Relaxed surfaces of Y9In3N2 (P-3m1)

Miller indices refer to the conventional cell with roughly a = 6.9 Å, c = 8.4 Å. A slab's termination, or an adsorbate's site, needn't be the most stable one. Unless it was free, the lattice is the bulk crystal's, which may come from another functional.

A (0001) slab (3 In, 2 N and 9 Y atoms), relaxed in RPBE:
14
Lattice="6.9169 0 0 -3.4585 5.9902 0 0 0 20.9672" pbc="T T F"
Y 1.79 1.033 7.613
Y 5.127 1.033 7.613
Y 3.458 3.924 7.613
In 0 3.993 7.741
N 3.458 1.997 9.096
In 0 0 10.484
Y 3.458 0 10.484
Y -1.729 2.995 10.484
Y 1.729 2.995 10.484
N 0 3.993 11.871
In 3.458 1.997 13.226
Y 0 2.067 13.354
Y -1.669 4.957 13.354
Y 1.669 4.957 13.354

A (0001) slab with H added as an adsorbate (1 H, 3 In, 2 N and 9 Y atoms), relaxed in RPBE with the first 9 atoms held:
15
Lattice="6.9169 0 0 -3.4585 5.9902 0 0 0 20.9672" pbc="T T F"
Y 1.79 1.033 6.363
Y 5.127 1.033 6.363
Y 3.458 3.924 6.363
In 0 3.993 6.491
N 3.458 1.997 7.846
In 0 0 9.234
Y 3.458 0 9.234
Y -1.729 2.995 9.234
Y 1.729 2.995 9.234
N 0 3.993 10.638
In 3.459 1.997 11.976
Y 0 2.047 12.085
Y -1.686 4.967 12.085
Y 1.686 4.967 12.085
H 0 0 13.063

A (0001) slab with H added as an adsorbate (1 H, 3 In, 2 N and 9 Y atoms), relaxed in RPBE with the first 9 atoms held:
15
Lattice="6.9169 0 0 -3.4585 5.9902 0 0 0 20.9672" pbc="T T F"
Y 1.79 1.033 6.363
Y 5.127 1.033 6.363
Y 3.458 3.924 6.363
In 0 3.993 6.491
N 3.458 1.997 7.846
In 0 0 9.234
Y 3.458 0 9.234
Y -1.729 2.995 9.234
Y 1.729 2.995 9.234
N -0.001 3.994 10.623
In 3.458 1.997 11.99
Y -0.001 2.074 12.093
Y -1.665 4.954 12.091
Y 1.661 4.955 12.093
H -0.003 3.995 13.335

A (0001) slab with OH added as an adsorbate (1 H, 3 In, 2 N, 1 O and 9 Y atoms), relaxed in RPBE with the first 9 atoms held:
16
Lattice="6.9169 0 0 -3.4585 5.9902 0 0 0 20.9672" pbc="T T F"
Y 1.79 1.033 6.363
Y 5.127 1.033 6.363
Y 3.458 3.924 6.363
In 0 3.993 6.491
N 3.458 1.997 7.846
In 0 0 9.234
Y 3.458 0 9.234
Y -1.729 2.995 9.234
Y 1.729 2.995 9.234
N 0 3.993 10.644
In 3.459 2 11.951
Y 0 2.056 12.098
Y -1.674 4.962 12.1
Y 1.675 4.961 12.1
O 3.458 5.989 13.304
H 0.001 0.004 14.279

A (0001) slab with OH added as an adsorbate (1 H, 3 In, 2 N, 1 O and 9 Y atoms), relaxed in RPBE with the first 9 atoms held:
16
Lattice="6.9169 0 0 -3.4585 5.9902 0 0 0 20.9672" pbc="T T F"
Y 1.79 1.033 6.363
Y 5.127 1.033 6.363
Y 3.458 3.924 6.363
In 0 3.993 6.491
N 3.458 1.997 7.846
In 0 0 9.234
Y 3.458 0 9.234
Y -1.729 2.995 9.234
Y 1.729 2.995 9.234
N 0 3.993 10.64
In 3.458 1.999 11.949
Y -0.001 2.055 12.1
Y -1.681 4.963 12.098
Y 1.677 4.964 12.102
O -0.004 3.994 13.486
H -0.006 3.995 14.458

A (0001) slab with N added as an adsorbate (3 In, 3 N and 9 Y atoms), relaxed in RPBE with the first 9 atoms held:
15
Lattice="6.9169 0 0 -3.4585 5.9902 0 0 0 20.9672" pbc="T T F"
Y 1.79 1.033 6.363
Y 5.127 1.033 6.363
Y 3.458 3.924 6.363
In 0 3.993 6.491
N 3.458 1.997 7.846
In 0 0 9.234
Y 3.458 0 9.234
Y -1.729 2.995 9.234
Y 1.729 2.995 9.234
N 0.002 3.995 10.56
In 3.458 1.997 11.919
Y 0 1.983 12.168
Y -1.741 4.999 12.168
Y 1.741 4.999 12.168
N 0 0 12.893

A (0001) slab with N added as an adsorbate (3 In, 3 N and 9 Y atoms), relaxed in RPBE with the first 9 atoms held:
15
Lattice="6.9169 0 0 -3.4585 5.9902 0 0 0 20.9672" pbc="T T F"
Y 1.79 1.033 6.363
Y 5.127 1.033 6.363
Y 3.458 3.924 6.363
In 0 3.993 6.491
N 3.458 1.997 7.846
In 0 0 9.234
Y 3.458 0 9.234
Y -1.729 2.995 9.234
Y 1.729 2.995 9.234
N 0 3.994 10.488
In 3.456 2 11.913
Y -1.613 4.927 12.246
Y -0.003 2.138 12.257
Y 1.608 4.925 12.252
N -0.005 4.001 13.295
